Relaxed structures: Re(0001) on MgF2(100) (rutile structure)

The metal film is strained to fit the substrate, and the learned potential PET-MAD placed it. DFT then relaxed the substrate's upper half and the film's two nearest planes, with the rest of the film rigid.

The substrate's slab alone (40 F and 20 Mg atoms), relaxed in r2SCAN+rVV10:
60
Lattice="-4.6043 -6.0764 0 9.2085 -3.0382 0 0 0 28.4926" pbc="T T F"
F -2.977 -6.079 5.5
F 1.627 -6.079 5.5
F 6.231 -6.079 5.5
F 1.627 -3.041 5.5
F 6.231 -3.041 5.5
Mg 2.238 -7.598 6.459
Mg -2.367 -4.56 6.459
Mg 2.238 -4.56 6.459
Mg 6.842 -4.56 6.459
Mg 2.238 -1.522 6.459
F -1.298 -6.078 7.313
F 3.306 -6.078 7.313
F -1.298 -3.04 7.313
F 3.306 -3.04 7.313
F 7.91 -3.04 7.313
F 0.943 -7.597 7.907
F 5.547 -7.597 7.907
F 0.943 -4.559 7.907
F 5.547 -4.559 7.907
F 0.943 -1.52 7.907
Mg 0.001 -6.077 8.783
Mg 4.606 -6.077 8.783
Mg 0.001 -3.039 8.783
Mg 4.606 -3.039 8.783
Mg 0.001 -0.001 8.783
F 3.696 -7.595 9.692
F -0.908 -4.557 9.692
F 3.696 -4.557 9.692
F -0.908 -1.519 9.692
F 3.696 -1.519 9.692
F -3.224 -6.075 10.211
F 1.379 -6.077 10.209
F 5.983 -6.079 10.214
F 1.381 -3.039 10.209
F 5.984 -3.04 10.21
Mg 2.31 -7.597 11.099
Mg -2.293 -4.559 11.106
Mg 2.31 -4.557 11.1
Mg 6.915 -4.559 11.102
Mg 2.31 -1.52 11.099
F -1.338 -6.079 11.964
F 3.267 -6.077 11.953
F -1.339 -3.039 11.964
F 3.265 -3.037 11.961
F 7.87 -3.041 11.959
F 1.029 -7.596 12.584
F 5.638 -7.599 12.6
F 1.032 -4.559 12.59
F 5.635 -4.558 12.593
F 1.023 -1.521 12.579
Mg -0.053 -6.079 13.421
Mg 4.541 -6.078 13.416
Mg -0.053 -3.039 13.421
Mg 4.549 -3.039 13.419
Mg 9.151 -3.04 13.418
F 3.87 -7.597 14.347
F -0.697 -4.558 14.368
F 3.894 -4.559 14.361
F -0.668 -1.521 14.382
F 3.931 -1.521 14.379

The substrate's slab alone (40 F and 20 Mg atoms), relaxed in r2SCAN+rVV10:
60
Lattice="-4.6043 -6.0764 0 9.2085 -3.0382 0 0 0 28.4926" pbc="T T F"
F -2.977 -6.079 5.5
F 1.627 -6.079 5.5
F 6.231 -6.079 5.5
F 1.627 -3.041 5.5
F 6.231 -3.041 5.5
Mg 2.238 -7.598 6.459
Mg -2.367 -4.56 6.459
Mg 2.238 -4.56 6.459
Mg 6.842 -4.56 6.459
Mg 2.238 -1.522 6.459
F -1.298 -6.078 7.313
F 3.306 -6.078 7.313
F -1.298 -3.04 7.313
F 3.306 -3.04 7.313
F 7.91 -3.04 7.313
F 0.943 -7.597 7.907
F 5.547 -7.597 7.907
F 0.943 -4.559 7.907
F 5.547 -4.559 7.907
F 0.943 -1.52 7.907
Mg 0.001 -6.077 8.783
Mg 4.606 -6.077 8.783
Mg 0.001 -3.039 8.783
Mg 4.606 -3.039 8.783
Mg 0.001 -0.001 8.783
F 3.696 -7.595 9.692
F -0.908 -4.557 9.692
F 3.696 -4.557 9.692
F -0.908 -1.519 9.692
F 3.696 -1.519 9.692
F -3.211 -6.076 10.178
F 1.394 -6.076 10.178
F 5.998 -6.076 10.178
F 1.394 -3.038 10.178
F 5.998 -3.038 10.178
Mg 2.303 -7.596 11.086
Mg -2.301 -4.558 11.086
Mg 2.303 -4.558 11.086
Mg 6.908 -4.558 11.086
Mg 2.303 -1.52 11.086
F -1.36 -6.078 11.963
F 3.245 -6.078 11.963
F -1.36 -3.04 11.963
F 3.245 -3.04 11.963
F 7.849 -3.04 11.963
F 1.003 -7.598 12.555
F 5.608 -7.598 12.555
F 1.003 -4.56 12.555
F 5.608 -4.56 12.555
F 1.003 -1.522 12.555
Mg -0.064 -6.08 13.409
Mg 4.54 -6.08 13.409
Mg -0.064 -3.042 13.409
Mg 4.54 -3.042 13.409
Mg 9.144 -3.042 13.409
F 3.933 -7.599 14.371
F -0.671 -4.561 14.371
F 3.933 -4.561 14.371
F -0.671 -1.523 14.371
F 3.933 -1.523 14.371

The strained film alone (40 Re atoms), relaxed in r2SCAN+rVV10:
40
Lattice="-4.6043 -6.0764 0 9.2085 -3.0382 0 0 0 28.4926" pbc="T T F"
Re 3.179 -7.663 16.809
Re 5.942 -7.056 16.809
Re -1.425 -6.144 16.809
Re 1.338 -5.537 16.809
Re 4.1 -4.929 16.809
Re 6.863 -4.321 16.809
Re -0.504 -3.41 16.809
Re 2.259 -2.802 16.809
Re 5.021 -2.195 16.809
Re 0.417 -0.676 16.809
Re 1.631 -7.155 18.856
Re 4.394 -6.547 18.856
Re -2.973 -5.636 18.856
Re -0.211 -5.028 18.856
Re 2.552 -4.42 18.856
Re 5.314 -3.813 18.856
Re 8.077 -3.205 18.856
Re -2.052 -2.901 18.856
Re 0.71 -2.294 18.856
Re 3.473 -1.686 18.856
Re 3.179 -7.662 21.085
Re 5.941 -7.054 21.085
Re -1.425 -6.143 21.085
Re 1.337 -5.535 21.085
Re 4.1 -4.927 21.085
Re 6.862 -4.32 21.085
Re -0.505 -3.408 21.085
Re 2.258 -2.801 21.085
Re 5.021 -2.193 21.085
Re 0.416 -0.674 21.085
Re 1.644 -7.155 23.311
Re 4.407 -6.548 23.311
Re -2.96 -5.636 23.311
Re -0.198 -5.029 23.311
Re 2.565 -4.421 23.311
Re 5.328 -3.813 23.311
Re 8.09 -3.206 23.311
Re -2.039 -2.902 23.311
Re 0.723 -2.294 23.311
Re 3.486 -1.686 23.311
